Relaxed structures from a DFT study of In on Mo's site in free-standing monolayer 2H-MoSe2

They can include metastable forms and reference structures, such as a clean host or a free molecule. Learned potentials proposed many of the starting structures, and made any amorphous part.

A slab (InMo35Se72, charge +1), relaxed in HSE06:
108
Lattice="19.6876 0 0 -9.8438 17.05 0 0 0 19" pbc="T T F"
Se 6.574 1.905 7.848
Se 9.844 1.901 7.842
Se 13.115 1.905 7.848
Se 0.001 2.057 7.827
Se 4.937 4.75 7.841
Se 8.209 4.741 7.845
Se 11.48 4.741 7.845
Se 14.752 4.749 7.841
Se -1.665 4.792 7.841
Se 1.667 4.792 7.841
Se -3.285 7.589 7.842
Se 0.001 7.593 7.843
Se 3.286 7.589 7.842
Se 6.568 7.579 7.843
Se 9.844 7.58 7.848
Se 13.121 7.579 7.843
Se -4.907 10.4 7.845
Se -1.634 10.416 7.842
Se 1.635 10.415 7.842
Se 4.908 10.4 7.845
Se 8.208 10.419 7.845
Se 11.48 10.419 7.845
Se -6.477 13.188 7.814
Se -3.249 13.246 7.844
Se 3.249 13.246 7.844
Se 6.478 13.188 7.814
Se 0.001 13.255 7.842
Se -8.003 15.973 7.807
Se 8.003 15.972 7.807
Se -4.85 16.087 7.837
Se -1.622 16.103 7.842
Se 1.623 16.103 7.842
Se 4.85 16.087 7.837
Se 3.301 1.898 7.852
Se 16.389 1.897 7.852
Se 9.844 13.311 7.891
Mo 3.411 0.009 9.499
Mo 9.844 0.007 9.498
Mo 16.278 0.007 9.499
Mo 8.213 2.846 9.498
Mo 11.476 2.846 9.498
Mo -1.672 2.924 9.499
Mo 1.674 2.923 9.499
Mo 4.936 2.863 9.499
Mo 14.753 2.863 9.499
Mo 0 5.713 9.498
Mo 3.303 5.708 9.498
Mo 6.571 5.69 9.498
Mo 9.844 5.688 9.498
Mo 13.118 5.69 9.498
Mo 16.386 5.708 9.498
Mo -1.64 8.53 9.498
Mo 1.641 8.53 9.498
Mo 4.925 8.518 9.498
Mo 8.201 8.529 9.498
Mo 11.487 8.529 9.498
Mo 14.764 8.518 9.498
Mo -6.545 11.345 9.498
Mo 6.546 11.344 9.498
Mo -3.266 11.355 9.498
Mo 0 11.363 9.498
Mo 3.267 11.355 9.498
Mo 9.844 11.361 9.499
Mo -8.035 14.118 9.499
Mo 8.035 14.117 9.5
Mo -4.886 14.179 9.498
Mo -1.625 14.207 9.498
Mo 1.626 14.206 9.498
Mo 4.886 14.179 9.499
Mo -3.248 17.048 9.498
Mo 3.249 17.048 9.498
In 9.845 17.009 9.503
Se 3.301 1.898 11.146
Se 6.575 1.905 11.148
Se 13.114 1.905 11.149
Se 16.388 1.897 11.146
Se 9.844 7.58 11.148
Se 9.845 13.311 11.108
Se 9.844 1.901 11.154
Se 0.001 2.059 11.173
Se 8.209 4.741 11.15
Se 11.48 4.741 11.15
Se 14.752 4.75 11.155
Se -1.666 4.794 11.157
Se 1.667 4.793 11.156
Se 4.937 4.75 11.155
Se -3.285 7.59 11.154
Se 0.001 7.594 11.153
Se 3.286 7.59 11.154
Se 6.568 7.579 11.153
Se 13.121 7.579 11.153
Se -4.906 10.4 11.151
Se -1.634 10.416 11.154
Se 1.635 10.416 11.154
Se 4.907 10.399 11.151
Se 8.208 10.418 11.152
Se 11.48 10.418 11.152
Se -6.476 13.187 11.184
Se -3.248 13.246 11.152
Se 3.249 13.246 11.152
Se 6.477 13.187 11.184
Se 0 13.255 11.154
Se -8.001 15.972 11.193
Se 8.001 15.971 11.193
Se -4.849 16.087 11.16
Se -1.621 16.102 11.154
Se 1.622 16.102 11.154
Se 4.85 16.087 11.16

A slab (InMo35Se72, charge +1), relaxed in HSE06:
108
Lattice="19.6876 0 0 -9.8438 17.05 0 0 0 19" pbc="T T F"
Se 6.579 1.9 7.848
Se 9.849 1.898 7.846
Se 13.128 1.897 7.848
Se 0.01 2.124 7.816
Se 4.937 4.749 7.848
Se 8.212 4.737 7.849
Se 14.765 4.731 7.848
Se -1.655 4.835 7.821
Se 1.669 4.826 7.829
Se -3.289 7.596 7.849
Se 0.002 7.613 7.848
Se 3.29 7.602 7.843
Se 6.568 7.574 7.847
Se 9.847 7.57 7.849
Se 13.124 7.572 7.846
Se -4.914 10.408 7.846
Se -1.641 10.426 7.844
Se 1.633 10.424 7.845
Se 4.905 10.4 7.843
Se 8.2 10.4 7.848
Se 11.488 10.402 7.849
Se -6.519 13.214 7.833
Se 3.251 13.242 7.848
Se 6.498 13.191 7.828
Se -0.006 13.258 7.845
Se -8.065 16.023 7.812
Se 8.008 15.979 7.814
Se -4.859 16.089 7.833
Se -1.627 16.101 7.846
Se 1.62 16.1 7.849
Se 4.828 16.066 7.821
Se 3.295 1.905 7.866
Se 16.446 1.872 7.884
Se 11.488 4.734 7.852
Se 9.842 13.245 7.865
Se -3.267 13.253 7.85
Mo 6.591 -0.001 9.501
Mo 9.841 0.007 9.502
In 19.665 0.013 9.499
Mo 8.216 2.844 9.501
Mo 11.489 2.836 9.502
Mo 14.764 2.842 9.502
Mo 4.945 2.856 9.501
Mo -1.639 3.014 9.502
Mo 1.703 2.987 9.501
Mo -3.288 5.704 9.501
Mo -0.001 5.728 9.501
Mo 3.3 5.725 9.501
Mo 6.572 5.687 9.501
Mo 9.849 5.68 9.501
Mo 13.132 5.683 9.501
Mo -1.643 8.543 9.501
Mo 1.646 8.541 9.501
Mo 4.925 8.523 9.501
Mo 8.205 8.514 9.501
Mo 11.489 8.512 9.501
Mo 14.759 8.523 9.501
Mo -6.547 11.343 9.501
Mo 6.536 11.33 9.501
Mo 9.843 11.339 9.501
Mo -3.277 11.36 9.501
Mo -0.005 11.369 9.501
Mo 3.27 11.355 9.501
Mo -8.129 14.118 9.501
Mo 8.108 14.082 9.5
Mo -4.903 14.197 9.501
Mo -1.633 14.207 9.502
Mo 1.624 14.202 9.501
Mo 4.883 14.186 9.501
Mo -6.447 17.031 9.501
Mo 3.259 17.046 9.502
Mo 6.414 16.962 9.5
Se 3.294 1.905 11.136
Se 16.446 1.871 11.118
Se 9.841 13.245 11.136
Se 6.579 1.9 11.154
Se 9.848 1.898 11.157
Se 13.128 1.897 11.155
Se 0.01 2.124 11.186
Se 4.937 4.749 11.154
Se 8.212 4.737 11.154
Se 11.488 4.734 11.151
Se 14.765 4.731 11.155
Se -1.655 4.835 11.181
Se 1.669 4.826 11.173
Se -3.289 7.596 11.154
Se 0.002 7.613 11.155
Se 3.29 7.602 11.159
Se 6.568 7.574 11.155
Se 9.847 7.57 11.154
Se 13.124 7.572 11.157
Se -4.914 10.408 11.157
Se -1.641 10.426 11.158
Se 1.633 10.424 11.157
Se 4.906 10.4 11.16
Se 8.2 10.4 11.154
Se 11.487 10.402 11.154
Se -6.52 13.214 11.17
Se 3.251 13.242 11.155
Se 6.499 13.191 11.173
Se -3.267 13.253 11.153
Se -0.006 13.258 11.158
Se -8.067 16.024 11.188
Se 8.01 15.98 11.185
Se -4.86 16.089 11.17
Se -1.627 16.101 11.157
Se 1.62 16.1 11.154
Se 4.829 16.066 11.181

A slab (InMo35Se72, net moment 3 μB), relaxed in HSE06:
108
Lattice="19.6876 0 0 -9.8438 17.05 0 0 0 19" pbc="T T F"
Se 6.573 1.897 7.849
Se 9.844 1.897 7.848
Se 13.116 1.896 7.85
Se 0.001 2.091 7.813
Se 4.93 4.743 7.849
Se 8.206 4.737 7.85
Se 14.76 4.742 7.849
Se -1.659 4.817 7.827
Se 1.66 4.817 7.828
Se -3.286 7.598 7.844
Se 0 7.606 7.848
Se 3.287 7.597 7.844
Se 6.565 7.576 7.848
Se 13.123 7.576 7.848
Se -4.907 10.405 7.845
Se -1.635 10.422 7.844
Se 1.636 10.422 7.844
Se 4.907 10.404 7.845
Se 8.201 10.409 7.849
Se 11.487 10.41 7.85
Se -6.502 13.205 7.828
Se -3.257 13.247 7.848
Se 3.256 13.246 7.848
Se 6.501 13.203 7.828
Se 0 13.255 7.844
Se -8.033 16.005 7.814
Se 8.031 16.003 7.813
Se -4.843 16.078 7.828
Se -1.621 16.097 7.845
Se 1.62 16.097 7.845
Se 4.842 16.077 7.827
Se 3.279 1.893 7.874
Se 16.412 1.891 7.876
Se 11.483 4.737 7.85
Se 9.844 7.575 7.85
Se 9.844 13.265 7.875
Mo 9.844 0.001 9.5
In 19.684 0 9.498
Mo 8.209 2.842 9.5
Mo 11.48 2.842 9.5
Mo 14.751 2.85 9.5
Mo 4.938 2.851 9.5
Mo -1.673 2.984 9.5
Mo 1.675 2.982 9.5
Mo -3.292 5.718 9.5
Mo 0.001 5.723 9.5
Mo 3.293 5.718 9.5
Mo 6.567 5.687 9.5
Mo 9.845 5.683 9.5
Mo 13.123 5.687 9.5
Mo -4.923 8.524 9.5
Mo -1.643 8.54 9.5
Mo 1.644 8.54 9.5
Mo 4.923 8.524 9.5
Mo 8.202 8.52 9.5
Mo 11.487 8.52 9.5
Mo -6.538 11.34 9.5
Mo 6.538 11.338 9.5
Mo 9.844 11.348 9.5
Mo -3.27 11.356 9.5
Mo 0 11.366 9.5
Mo 3.27 11.356 9.5
Mo -8.098 14.109 9.5
Mo 8.097 14.108 9.5
Mo -4.888 14.189 9.5
Mo -1.626 14.203 9.5
Mo 1.626 14.203 9.5
Mo 4.887 14.188 9.5
Mo -6.424 17.009 9.5
Mo -3.246 17.042 9.5
Mo 3.245 17.042 9.5
Mo 6.423 17.006 9.5
Se 3.279 1.893 11.126
Se 16.412 1.891 11.125
Se 9.843 13.265 11.126
Se 6.573 1.897 11.151
Se 9.844 1.897 11.153
Se 13.116 1.896 11.151
Se 0.001 2.091 11.186
Se 4.929 4.743 11.151
Se 8.206 4.737 11.15
Se 11.483 4.737 11.15
Se 14.76 4.742 11.151
Se -1.659 4.817 11.173
Se 1.66 4.817 11.172
Se -3.286 7.598 11.156
Se 0 7.606 11.152
Se 3.287 7.597 11.156
Se 6.565 7.576 11.152
Se 9.844 7.574 11.15
Se 13.123 7.576 11.152
Se -4.907 10.405 11.156
Se -1.635 10.422 11.156
Se 1.636 10.422 11.156
Se 4.907 10.404 11.156
Se 8.201 10.409 11.151
Se 11.487 10.41 11.151
Se -6.502 13.205 11.173
Se -3.257 13.246 11.152
Se 3.256 13.246 11.152
Se 6.501 13.203 11.173
Se 0 13.255 11.156
Se -8.034 16.005 11.185
Se 8.032 16.003 11.187
Se -4.843 16.078 11.173
Se -1.621 16.097 11.156
Se 1.62 16.097 11.156
Se 4.842 16.077 11.173

A slab (InMo35Se72, net moment 1 μB), relaxed in HSE06:
108
Lattice="19.6876 0 0 -9.8438 17.05 0 0 0 19" pbc="T T F"
Se 6.573 1.897 7.849
Se 9.844 1.897 7.848
Se 13.115 1.896 7.849
Se 0.002 2.089 7.815
Se 4.93 4.743 7.849
Se 8.206 4.737 7.85
Se 11.483 4.737 7.85
Se 14.759 4.743 7.849
Se -1.658 4.816 7.829
Se 1.66 4.817 7.828
Se -3.286 7.597 7.844
Se 0.001 7.606 7.848
Se 3.287 7.598 7.844
Se 6.566 7.576 7.848
Se 9.845 7.575 7.85
Se 13.123 7.576 7.848
Se -4.906 10.404 7.845
Se -1.635 10.422 7.844
Se 1.636 10.422 7.844
Se 4.908 10.404 7.844
Se 8.201 10.409 7.849
Se 11.487 10.41 7.85
Se -6.5 13.204 7.829
Se -3.255 13.246 7.848
Se 3.257 13.246 7.848
Se 6.501 13.203 7.828
Se 0.001 13.255 7.844
Se -8.028 16.002 7.812
Se 8.034 16.004 7.815
Se -4.841 16.078 7.829
Se -1.62 16.097 7.845
Se 1.621 16.097 7.844
Se 4.844 16.078 7.829
Se 3.279 1.892 7.874
Se 16.409 1.893 7.873
Se 9.845 13.265 7.875
Mo 9.845 0.001 9.5
Mo 8.209 2.842 9.5
Mo 11.48 2.842 9.5
Mo 14.751 2.85 9.5
Mo 4.938 2.851 9.5
Mo -1.677 2.979 9.5
Mo 1.675 2.982 9.5
Mo -3.292 5.718 9.5
Mo 0.001 5.723 9.5
Mo 3.294 5.718 9.5
Mo 6.567 5.687 9.5
Mo 9.844 5.683 9.5
Mo 13.122 5.687 9.5
Mo -4.922 8.524 9.5
Mo -1.643 8.539 9.5
Mo 1.644 8.539 9.5
Mo 4.923 8.524 9.5
Mo 8.202 8.52 9.5
Mo 11.487 8.52 9.5
Mo -6.537 11.339 9.5
Mo 6.538 11.338 9.5
Mo 9.844 11.349 9.5
Mo -3.269 11.356 9.5
Mo 0.001 11.366 9.5
Mo 3.271 11.356 9.5
Mo -8.097 14.108 9.5
Mo 8.097 14.108 9.5
Mo -4.886 14.187 9.5
Mo -1.625 14.203 9.5
Mo 1.627 14.203 9.5
Mo 4.888 14.187 9.5
In -9.84 17.046 9.499
Mo -6.423 17.009 9.5
Mo -3.244 17.042 9.5
Mo 3.245 17.042 9.5
Mo 6.424 17.012 9.5
Se 3.279 1.892 11.126
Se 16.409 1.893 11.127
Se 9.845 13.265 11.126
Se 6.573 1.897 11.151
Se 9.844 1.897 11.152
Se 13.115 1.896 11.151
Se 0.001 2.088 11.185
Se 4.93 4.743 11.151
Se 8.206 4.737 11.15
Se 11.483 4.737 11.15
Se 14.759 4.743 11.151
Se -1.658 4.816 11.171
Se 1.66 4.817 11.172
Se -3.286 7.597 11.156
Se 0.001 7.606 11.152
Se 3.287 7.597 11.156
Se 6.566 7.576 11.152
Se 9.845 7.575 11.15
Se 13.123 7.576 11.152
Se -4.906 10.404 11.156
Se -1.634 10.422 11.156
Se 1.636 10.422 11.156
Se 4.908 10.404 11.156
Se 8.201 10.409 11.152
Se 11.487 10.41 11.151
Se -6.5 13.204 11.172
Se -3.255 13.246 11.153
Se 3.257 13.246 11.152
Se 6.501 13.203 11.173
Se 0.001 13.254 11.156
Se -8.028 16.002 11.188
Se 8.035 16.004 11.186
Se -4.841 16.078 11.172
Se -1.62 16.097 11.156
Se 1.621 16.097 11.156
Se 4.844 16.078 11.172

A slab (InMo35Se72, net moment 1 μB), relaxed in HSE06:
108
Lattice="19.6876 0 0 -9.8438 17.05 0 0 0 19" pbc="T T F"
Se 6.572 1.896 7.849
Se 9.844 1.897 7.848
Se 13.115 1.896 7.849
Se 0 2.097 7.812
Se 4.929 4.742 7.849
Se 8.206 4.737 7.85
Se 11.482 4.737 7.85
Se 14.759 4.742 7.849
Se -1.659 4.818 7.828
Se 1.659 4.818 7.828
Se -3.287 7.598 7.844
Se 0 7.608 7.847
Se 3.287 7.598 7.844
Se 6.565 7.575 7.848
Se 9.844 7.574 7.85
Se 13.123 7.576 7.848
Se -4.908 10.405 7.844
Se -1.636 10.423 7.844
Se 1.635 10.422 7.844
Se 4.907 10.404 7.844
Se 8.2 10.408 7.849
Se 11.487 10.409 7.849
Se -6.503 13.206 7.829
Se -3.257 13.246 7.848
Se 3.256 13.246 7.848
Se 6.502 13.204 7.829
Se -0.001 13.255 7.844
Se -8.036 16.006 7.815
Se 8.033 16.004 7.814
Se -4.843 16.078 7.828
Se -1.621 16.097 7.844
Se 1.62 16.097 7.844
Se 4.841 16.077 7.828
Se 3.277 1.893 7.875
Se 16.412 1.892 7.875
Se 9.843 13.262 7.873
In -0.004 0.008 9.499
Mo 9.843 0 9.5
Mo 4.937 2.85 9.5
Mo 8.208 2.842 9.5
Mo 11.479 2.842 9.5
Mo 14.751 2.849 9.5
Mo -1.674 2.984 9.5
Mo 1.674 2.983 9.5
Mo -3.293 5.719 9.5
Mo 0 5.725 9.5
Mo 3.293 5.718 9.5
Mo 6.566 5.686 9.5
Mo 9.844 5.682 9.5
Mo 13.122 5.687 9.5
Mo -4.923 8.525 9.5
Mo -1.644 8.54 9.5
Mo 1.643 8.54 9.5
Mo 4.923 8.524 9.5
Mo 8.202 8.519 9.5
Mo 11.486 8.519 9.5
Mo -6.539 11.339 9.5
Mo 6.538 11.338 9.5
Mo 9.843 11.348 9.5
Mo -3.271 11.357 9.5
Mo 0 11.367 9.5
Mo 3.27 11.356 9.5
Mo -8.104 14.107 9.5
Mo 8.102 14.106 9.5
Mo -4.888 14.189 9.5
Mo -1.627 14.203 9.5
Mo 1.626 14.203 9.5
Mo 4.887 14.188 9.5
Mo -6.424 17.008 9.5
Mo -3.245 17.042 9.5
Mo 3.244 17.042 9.5
Mo 6.423 17.006 9.5
Se 3.277 1.893 11.126
Se 16.412 1.892 11.125
Se 9.843 13.262 11.128
Se 6.572 1.896 11.151
Se 9.844 1.897 11.152
Se 13.115 1.896 11.151
Se 0 2.097 11.188
Se 4.929 4.743 11.151
Se 8.206 4.737 11.15
Se 11.482 4.737 11.15
Se 14.759 4.742 11.151
Se -1.659 4.818 11.172
Se 1.659 4.818 11.172
Se -3.287 7.598 11.156
Se 0 7.608 11.152
Se 3.287 7.598 11.156
Se 6.565 7.575 11.152
Se 9.844 7.574 11.15
Se 13.123 7.576 11.152
Se -4.908 10.405 11.156
Se -1.636 10.422 11.156
Se 1.635 10.422 11.156
Se 4.907 10.404 11.156
Se 8.2 10.408 11.151
Se 11.487 10.409 11.151
Se -6.503 13.205 11.171
Se -3.257 13.246 11.152
Se 3.256 13.246 11.152
Se 6.502 13.204 11.171
Se -0.001 13.255 11.156
Se -8.036 16.007 11.185
Se 8.034 16.005 11.186
Se -4.843 16.078 11.173
Se -1.621 16.097 11.156
Se 1.62 16.097 11.156
Se 4.841 16.077 11.173

A slab (InMo35Se72, charge -1, net moment 2 μB), relaxed in r2SCAN+rVV10:
108
Lattice="19.822 0 0 -9.911 17.1663 0 0 0 19" pbc="T T F"
Se 3.332 1.924 7.847
Se 6.628 1.91 7.844
Se 9.918 1.909 7.842
Se 13.216 1.906 7.843
Se 0.007 2.079 7.808
Se -1.661 4.845 7.82
Se 1.677 4.824 7.832
Se 4.969 4.784 7.844
Se 8.268 4.773 7.843
Se 11.568 4.77 7.844
Se 14.869 4.769 7.843
Se -3.304 7.647 7.839
Se 3.308 7.647 7.835
Se 6.613 7.634 7.842
Se 9.915 7.633 7.844
Se 13.217 7.631 7.841
Se 0.005 7.653 7.841
Se -4.94 10.48 7.839
Se -1.647 10.493 7.836
Se 1.644 10.491 7.837
Se 4.938 10.474 7.837
Se 8.26 10.491 7.843
Se 11.565 10.492 7.843
Se -6.545 13.305 7.82
Se -3.281 13.343 7.841
Se -0.003 13.344 7.836
Se 3.271 13.332 7.84
Se 6.535 13.291 7.817
Se -8.105 16.131 7.807
Se 8.084 16.111 7.816
Se -4.894 16.206 7.832
Se -1.634 16.207 7.835
Se 1.629 16.205 7.837
Se 4.867 16.179 7.817
Se 16.545 1.894 7.876
Se 9.912 13.381 7.876
In 0.018 0.008 9.5
Mo 3.424 0.021 9.499
Mo 4.98 2.875 9.499
Mo 8.275 2.866 9.499
Mo 11.568 2.86 9.499
Mo 14.864 2.863 9.5
Mo -1.654 3.001 9.5
Mo 1.731 2.955 9.5
Mo 6.62 5.732 9.499
Mo 9.918 5.726 9.499
Mo 13.22 5.726 9.499
Mo -3.307 5.753 9.499
Mo 0.002 5.758 9.499
Mo 3.315 5.763 9.499
Mo -4.953 8.584 9.499
Mo -1.65 8.598 9.499
Mo 1.657 8.597 9.499
Mo 4.954 8.583 9.499
Mo 8.261 8.587 9.5
Mo 11.569 8.585 9.499
Mo -6.582 11.425 9.5
Mo -3.29 11.438 9.499
Mo -0.002 11.443 9.499
Mo 3.288 11.431 9.5
Mo 6.578 11.417 9.5
Mo 9.912 11.44 9.5
Mo -8.138 14.234 9.5
Mo 8.13 14.204 9.501
Mo -4.923 14.289 9.5
Mo -1.637 14.302 9.499
Mo 1.633 14.297 9.499
Mo 4.91 14.278 9.5
Mo 6.456 17.105 9.5
Mo -3.262 17.155 9.499
Mo -0.001 17.164 9.499
Mo 3.266 17.154 9.5
Se 16.545 1.894 11.124
Se 9.913 13.381 11.124
Se 3.332 1.924 11.152
Se 6.628 1.911 11.154
Se 9.918 1.909 11.157
Se 13.216 1.906 11.157
Se 0.007 2.08 11.192
Se -1.661 4.846 11.179
Se 1.677 4.825 11.167
Se 4.969 4.784 11.154
Se 8.268 4.773 11.156
Se 11.568 4.77 11.155
Se 14.869 4.769 11.156
Se -3.304 7.648 11.16
Se 3.308 7.647 11.164
Se 6.613 7.634 11.157
Se 9.916 7.633 11.155
Se 13.217 7.63 11.157
Se 0.005 7.653 11.158
Se -4.94 10.48 11.16
Se -1.647 10.493 11.162
Se 1.644 10.491 11.162
Se 4.937 10.474 11.162
Se 8.259 10.491 11.156
Se 11.565 10.492 11.156
Se -6.544 13.304 11.179
Se -3.28 13.343 11.158
Se -0.003 13.344 11.162
Se 3.27 13.332 11.16
Se 6.534 13.29 11.183
Se -8.105 16.131 11.193
Se 8.085 16.112 11.184
Se -4.894 16.206 11.167
Se -1.634 16.207 11.164
Se 1.629 16.204 11.162
Se 4.867 16.179 11.183

A slab (InMo35Se72, charge -1, net moment 4 μB), relaxed in r2SCAN+rVV10:
108
Lattice="19.822 0 0 -9.911 17.1663 0 0 0 19" pbc="T T F"
Se 6.61 1.907 7.845
Se 9.912 1.91 7.842
Se 13.215 1.907 7.844
Se 0.001 2.103 7.815
Se 4.957 4.77 7.844
Se 8.26 4.769 7.845
Se 11.564 4.769 7.845
Se 14.868 4.77 7.844
Se -1.665 4.873 7.808
Se 1.668 4.872 7.809
Se 6.611 7.629 7.842
Se 9.912 7.63 7.845
Se 13.214 7.629 7.842
Se -3.308 7.653 7.838
Se 0.001 7.672 7.839
Se 3.31 7.653 7.838
Se -4.937 10.475 7.838
Se -1.643 10.495 7.835
Se 1.645 10.495 7.835
Se 4.939 10.474 7.838
Se 8.259 10.49 7.845
Se 11.565 10.49 7.845
Se -6.523 13.287 7.808
Se -3.266 13.331 7.84
Se 0.001 13.343 7.835
Se 3.268 13.331 7.839
Se 6.526 13.287 7.809
Se -8.089 16.115 7.815
Se 8.091 16.115 7.816
Se -4.857 16.174 7.809
Se -1.628 16.206 7.838
Se 1.63 16.206 7.838
Se 4.859 16.174 7.808
Se 3.275 1.891 7.887
Se 16.55 1.89 7.887
Se 9.912 13.387 7.887
In 0.001 0 9.498
Mo 9.912 0 9.5
Mo 4.965 2.866 9.5
Mo 8.263 2.86 9.5
Mo 11.562 2.86 9.5
Mo 14.859 2.866 9.5
Mo -1.659 3.049 9.5
Mo 1.662 3.046 9.5
Mo 6.608 5.725 9.5
Mo 9.912 5.722 9.5
Mo 13.217 5.725 9.5
Mo -3.309 5.762 9.5
Mo 0.001 5.783 9.5
Mo 3.311 5.762 9.5
Mo -4.954 8.584 9.5
Mo -1.653 8.605 9.5
Mo 1.655 8.605 9.5
Mo 4.957 8.583 9.5
Mo 8.258 8.583 9.5
Mo 11.567 8.583 9.5
Mo -6.575 11.419 9.5
Mo -3.285 11.432 9.5
Mo 0.001 11.444 9.5
Mo 3.287 11.431 9.5
Mo 6.577 11.419 9.5
Mo 9.912 11.435 9.5
Mo -8.101 14.205 9.5
Mo 8.103 14.205 9.5
Mo -4.902 14.275 9.5
Mo -1.631 14.297 9.5
Mo 1.633 14.297 9.5
Mo 4.904 14.275 9.5
Mo -6.441 17.082 9.5
Mo 6.442 17.08 9.5
Mo -3.265 17.152 9.5
Mo 3.267 17.152 9.5
Se 3.275 1.891 11.114
Se 16.55 1.89 11.113
Se 9.912 13.387 11.113
Se 6.61 1.907 11.156
Se 9.912 1.91 11.158
Se 13.215 1.907 11.156
Se 0.001 2.102 11.184
Se 4.957 4.77 11.156
Se 8.26 4.769 11.155
Se 11.564 4.769 11.155
Se 14.868 4.77 11.156
Se -1.665 4.873 11.192
Se 1.668 4.872 11.191
Se 6.611 7.629 11.158
Se 9.912 7.63 11.155
Se 13.214 7.629 11.158
Se -3.308 7.653 11.162
Se 0.001 7.672 11.161
Se 3.31 7.653 11.162
Se -4.937 10.474 11.162
Se -1.643 10.495 11.165
Se 1.645 10.495 11.165
Se 4.939 10.474 11.162
Se 8.259 10.49 11.156
Se 11.565 10.49 11.156
Se -6.524 13.287 11.192
Se -3.266 13.331 11.161
Se 0.001 13.343 11.165
Se 3.268 13.331 11.161
Se 6.526 13.287 11.192
Se -8.09 16.116 11.184
Se 8.092 16.116 11.184
Se -4.858 16.174 11.191
Se -1.628 16.206 11.162
Se 1.63 16.206 11.162
Se 4.859 16.174 11.192

A slab (InMo35Se72, charge -1, net moment 2 μB), relaxed in HSE06:
108
Lattice="19.6876 0 0 -9.8438 17.05 0 0 0 19" pbc="T T F"
Se 9.848 1.896 7.849
Se 13.121 1.894 7.85
Se 0.006 2.079 7.814
Se -1.654 4.814 7.83
Se 1.664 4.805 7.835
Se -3.284 7.596 7.846
Se 0.001 7.604 7.848
Se 3.284 7.599 7.842
Se 6.565 7.581 7.85
Se 13.124 7.578 7.849
Se -4.907 10.407 7.846
Se -1.636 10.421 7.843
Se 1.632 10.421 7.844
Se 4.901 10.402 7.844
Se -6.495 13.208 7.823
Se -3.256 13.25 7.849
Se 3.249 13.243 7.847
Se 6.485 13.196 7.82
Se -0.002 13.253 7.844
Se -8.042 16.012 7.813
Se 8.027 15.991 7.823
Se -4.854 16.089 7.835
Se -1.62 16.095 7.842
Se 1.619 16.095 7.844
Se 4.838 16.072 7.826
Se 3.303 1.906 7.862
Se 6.578 1.895 7.853
Se 16.425 1.888 7.88
Se 8.208 4.739 7.85
Se 11.485 4.737 7.851
Se 14.763 4.739 7.85
Se 4.93 4.751 7.852
Se 9.845 7.579 7.852
Se 8.2 10.418 7.85
Se 11.485 10.418 7.851
Se 9.847 13.288 7.887
In 0.016 0.01 9.5
Mo 3.416 0.002 9.5
Mo 8.215 2.845 9.5
Mo 11.485 2.841 9.5
Mo 14.757 2.846 9.5
Mo 4.944 2.856 9.5
Mo -1.652 2.978 9.5
Mo 1.707 2.958 9.5
Mo -3.289 5.716 9.5
Mo -0.001 5.724 9.5
Mo 3.291 5.729 9.5
Mo 6.571 5.692 9.5
Mo 9.846 5.685 9.5
Mo 13.125 5.687 9.5
Mo -4.921 8.524 9.5
Mo -1.641 8.54 9.5
Mo 1.643 8.54 9.5
Mo 4.917 8.525 9.5
Mo 8.202 8.527 9.5
Mo 11.488 8.524 9.5
Mo -6.537 11.345 9.5
Mo 6.53 11.337 9.5
Mo -3.267 11.358 9.5
Mo -0.002 11.365 9.5
Mo 3.264 11.355 9.5
Mo 9.842 11.357 9.5
Mo -8.072 14.125 9.5
Mo 8.063 14.1 9.5
Mo -4.888 14.186 9.5
Mo -1.625 14.203 9.5
Mo 1.623 14.2 9.5
Mo 4.877 14.18 9.5
Mo -3.239 17.035 9.5
Mo 0 17.047 9.5
Mo 3.243 17.039 9.5
Mo 6.415 16.999 9.5
Se 3.303 1.906 11.137
Se 6.579 1.895 11.147
Se 13.121 1.894 11.15
Se 16.424 1.888 11.12
Se 8.208 4.739 11.149
Se 11.485 4.737 11.148
Se 14.763 4.739 11.149
Se 4.93 4.751 11.147
Se 6.565 7.581 11.15
Se 9.845 7.579 11.148
Se 8.2 10.418 11.149
Se 11.485 10.418 11.149
Se 9.847 13.288 11.113
Se 9.848 1.896 11.15
Se 0.005 2.079 11.185
Se -1.654 4.814 11.17
Se 1.664 4.805 11.165
Se -3.284 7.596 11.154
Se 0.001 7.604 11.152
Se 3.284 7.599 11.158
Se 13.124 7.578 11.151
Se -4.907 10.407 11.153
Se -1.636 10.422 11.156
Se 1.632 10.421 11.156
Se 4.901 10.402 11.155
Se -6.495 13.208 11.177
Se -3.256 13.25 11.151
Se 3.249 13.243 11.153
Se 6.484 13.196 11.18
Se -0.002 13.253 11.155
Se -8.041 16.011 11.187
Se 8.027 15.991 11.178
Se -4.853 16.089 11.165
Se -1.62 16.095 11.157
Se 1.619 16.095 11.155
Se 4.838 16.072 11.174
